Relaxed structures: Fm-3m Al(100) on Fdd2 TiP2S6(100)

15 cells of Al(100) on 1 of TiP2S6(100), with [035] along [010]; the film is strained by +3.3% and −4.9% in the plane and +1.1% along its normal. The learned potential PET-MAD placed the film on the substrate, for up to three pairs of terminations. DFT then relaxed up to 6 Å on each side of the interface, with the rest of the substrate held and the rest of the film rigid, and the same atoms of each slab alone.

The strained slab of Fm-3m Al(100) alone (Al90), relaxed in r2SCAN+rVV10:
90
Lattice="11.07 0 0 -5.535 10.5319 0 0 0 24" pbc="T T F"
Al 5.473 0.248 6.965
Al 8.056 0.949 6.965
Al -0.432 1.652 6.965
Al 2.151 2.353 6.965
Al 4.735 3.056 6.965
Al 7.317 3.758 6.965
Al -1.169 4.46 6.965
Al 1.413 5.162 6.965
Al 3.997 5.864 6.965
Al 6.579 6.567 6.965
Al -1.907 7.268 6.965
Al 0.676 7.971 6.965
Al 3.259 8.672 6.965
Al 5.841 9.375 6.965
Al -2.645 10.077 6.965
Al 1.23 0.598 8.982
Al 3.812 1.3 8.982
Al 6.395 2.003 8.982
Al 8.978 2.705 8.983
Al 0.492 3.407 8.982
Al 3.074 4.109 8.982
Al 5.657 4.811 8.982
Al -2.83 5.513 8.983
Al -0.247 6.215 8.983
Al 2.337 6.917 8.982
Al 4.92 7.62 8.982
Al -3.568 8.322 8.982
Al -0.985 9.024 8.982
Al 1.598 9.726 8.982
Al 4.181 10.428 8.983
Al 5.474 0.247 11.01
Al 8.057 0.949 11.01
Al -0.43 1.651 11.01
Al 2.153 2.354 11.01
Al 4.736 3.056 11.01
Al 7.319 3.758 11.01
Al -1.168 4.46 11.01
Al 1.415 5.162 11.01
Al 3.998 5.864 11.01
Al 6.581 6.566 11.01
Al -1.906 7.269 11.01
Al 0.677 7.971 11.01
Al 3.26 8.673 11.01
Al 5.843 9.375 11.01
Al -2.644 10.077 11.01
Al 1.232 0.598 13.014
Al 3.815 1.3 13.014
Al 6.398 2.002 13.014
Al 8.981 2.705 13.014
Al 0.494 3.407 13.014
Al 3.077 4.109 13.014
Al 5.66 4.811 13.014
Al -2.827 5.513 13.014
Al -0.244 6.215 13.014
Al 2.339 6.917 13.014
Al 4.922 7.619 13.014
Al -3.565 8.322 13.014
Al -0.982 9.024 13.014
Al 1.601 9.726 13.014
Al 4.184 10.428 13.014
Al 5.474 0.246 15.042
Al 8.057 0.948 15.042
Al -0.43 1.65 15.042
Al 2.153 2.352 15.042
Al 4.736 3.054 15.042
Al 7.319 3.756 15.042
Al -1.168 4.458 15.042
Al 1.415 5.161 15.042
Al 3.998 5.863 15.042
Al 6.581 6.565 15.042
Al -1.906 7.267 15.042
Al 0.677 7.969 15.042
Al 3.26 8.671 15.042
Al 5.843 9.373 15.042
Al -2.644 10.075 15.042
Al 1.229 0.6 17.084
Al 3.812 1.302 17.084
Al 6.395 2.004 17.084
Al 8.978 2.706 17.084
Al 0.491 3.409 17.084
Al 3.074 4.111 17.084
Al 5.657 4.813 17.084
Al -2.83 5.515 17.084
Al -0.247 6.217 17.084
Al 2.336 6.919 17.084
Al 4.919 7.621 17.084
Al -3.568 8.323 17.084
Al -0.985 9.025 17.084
Al 1.598 9.728 17.084
Al 4.181 10.43 17.084
